Relaxed crystal structures

SrZnSn2O6 (R3), relaxed in HSE06:
{"group": "R3", "cell": {"a": 5.396, "c": 17.571}, "sites": [["Sr", "3a", 0, 0, 0.355], ["Zn", "3a", 0, 0, 0.545], ["Sn", "3a", 0, 0, 0.1677], ["Sn", "3a", 0, 0, 0.8457], ["O", "9b", 0.3224, 0.0173, 0.2408], ["O", "9b", 0.6747, -0.002, 0.7836]]}

SrCdSn2O6 (C2/m), relaxed in HSE06:
{"group": "C2/m", "cell": {"a": 5.606, "b": 9.51, "c": 6.343, "beta": 110}, "sites": [["Sr", "2c", 0, 0, 0.5], ["Cd", "2b", 0, 0.5, 0], ["Sn", "4g", 0, 0.1688, 0], ["O", "4i", 0.1948, 0, 0.1926], ["O", "8j", 0.2562, 0.3231, 0.1828]]}

SrZnSn2O6 (C2/m), relaxed in HSE06:
{"group": "C2/m", "cell": {"a": 5.458, "b": 9.284, "c": 6.358, "beta": 110.65}, "sites": [["Sr", "2c", 0, 0, 0.5], ["Zn", "2b", 0, 0.5, 0], ["Sn", "4g", 0, 0.168, 0], ["O", "4i", 0.2129, 0, 0.1933], ["O", "8j", 0.2444, 0.3333, 0.1759]]}

Sr2SnSiO6 (Fm-3m), relaxed in HSE06:
{"group": "Fm-3m", "cell": {"a": 7.683}, "sites": [["Sr", "8c", 0.25, 0.25, 0.25], ["Si", "4a", 0, 0, 0], ["Sn", "4b", 0.5, 0.5, 0.5], ["O", "24e", 0.2348, 0, 0]]}

SrCdGe2O6 (R3), relaxed in HSE06:
{"group": "R3", "cell": {"a": 5.174, "c": 15.536}, "sites": [["Sr", "3a", 0, 0, 0.358], ["Cd", "3a", 0, 0, 0.6193], ["Ge", "3a", 0, 0, 0.1495], ["Ge", "3a", 0, 0, 0.828], ["O", "9b", 0.3259, 0.0445, 0.2251], ["O", "9b", 0.6757, -0.0796, 0.7531]]}

SrZnSn2O6 (R3), relaxed in HSE06:
{"group": "R3", "cell": {"a": 5.506, "c": 14.153}, "sites": [["Sr", "3a", 0, 0, 0.265], ["Zn", "3a", 0, 0, 0.799], ["Sn", "3a", 0, 0, 0.0099], ["Sn", "3a", 0, 0, 0.504], ["O", "9b", 0.0404, 0.3379, 0.0851], ["O", "9b", 0.6471, 0.8952, 0.5784]]}

SrMgSn2O6 (R3), relaxed in HSE06:
{"group": "R3", "cell": {"a": 5.374, "c": 17.745}, "sites": [["Sr", "3a", 0, 0, 0.355], ["Mg", "3a", 0, 0, 0.5347], ["Sn", "3a", 0, 0, 0.1733], ["Sn", "3a", 0, 0, 0.8529], ["O", "9b", 0.3215, 0.0142, 0.2445], ["O", "9b", 0.6751, 0.0105, 0.7908]]}

SrGa2SnO6 (R-3), relaxed in HSE06:
{"group": "R-3", "cell": {"a": 5.209, "c": 17.709}, "sites": [["Sr", "3a", 0, 0, 0], ["Sn", "3b", 0, 0, 0.5], ["Ga", "6c", 0, 0, 0.1788], ["O", "18f", 0.3436, 0.0138, 0.2256]]}
